Relaxed crystal structures

LaCu4Al2 (I4/mmm), relaxed in r2SCAN:
{"group": "I4/mmm", "cell": {"a": 6.467, "c": 5.249}, "sites": [["La", "2a", 0, 0, 0], ["Cu", "8h", 0.3108, 0.3108, 0], ["Al", "4d", 0, 0.5, 0.25]]}

SrCu4Al6 (P-6m2), relaxed in r2SCAN:
{"group": "P-6m2", "cell": {"a": 7.082, "c": 4.043}, "sites": [["Sr", "1a", 0, 0, 0], ["Cu", "1c", "1/3", "2/3", 0], ["Cu", "3k", 0.7887, 0.2113, 0.5], ["Al", "3j", 0.5346, 0.4654, 0], ["Al", "3k", 0.2035, 0.7965, 0.5]]}

Ca4Cu3Al (Cm), relaxed in r2SCAN:
{"group": "Cm", "cell": {"a": 8.612, "b": 8.564, "c": 5.831, "beta": 111.63}, "sites": [["Al", "2a", 0, 0, 0], ["Cu", "2a", 0.4991, 0, 0.0079], ["Cu", "4b", 0.0544, 0.2492, 0.2246], ["Ca", "4b", 0.2064, 0.2484, 0.8275], ["Ca", "2a", 0.3595, 0, 0.4082], ["Ca", "2a", 0.8391, 0, 0.3973]]}

ErCu6Al6 (Immm), relaxed in r2SCAN:
{"group": "Immm", "cell": {"a": 4.991, "b": 8.515, "c": 8.658}, "sites": [["Er", "2a", 0, 0, 0], ["Cu", "4h", 0, 0.2703, 0.5], ["Cu", "8k", 0.25, 0.25, 0.25], ["Al", "4g", 0, 0.3456, 0], ["Al", "4i", 0, 0, 0.3487], ["Al", "4j", 0.5, 0, 0.2008]]}

Li3Cu3Al2 (R3m), relaxed in r2SCAN:
{"group": "R3m", "cell": {"a": 4.181, "c": 20.532}, "sites": [["Li", "3a", 0, 0, 0], ["Li", "3a", 0, 0, 0.1275], ["Li", "3a", 0, 0, 0.5013], ["Cu", "3a", 0, 0, 0.3763], ["Cu", "3a", 0, 0, 0.6238], ["Cu", "3a", 0, 0, 0.8765], ["Al", "3a", 0, 0, 0.2553], ["Al", "3a", 0, 0, 0.7461]]}

ErCu8Al4 (I4/mmm), relaxed in r2SCAN:
{"group": "I4/mmm", "cell": {"a": 8.641, "c": 4.758}, "sites": [["Er", "2a", 0, 0, 0], ["Cu", "8f", 0.25, 0.25, 0.25], ["Al", "8i", 0.3484, 0, 0], ["Cu", "8j", 0.2802, 0.5, 0]]}

LaCu8Al4 (I4/mmm), relaxed in r2SCAN:
{"group": "I4/mmm", "cell": {"a": 8.843, "c": 4.783}, "sites": [["La", "2a", 0, 0, 0], ["Cu", "8f", 0.25, 0.25, 0.25], ["Al", "8i", 0.3518, 0, 0], ["Cu", "8j", 0.2655, 0.5, 0]]}

CuAl2 (Fm-3m), relaxed in PBEsol:
{"group": "Fm-3m", "cell": {"a": 5.726}, "sites": [["Cu", "4a", 0, 0, 0], ["Al", "8c", 0.25, 0.25, 0.25]]}
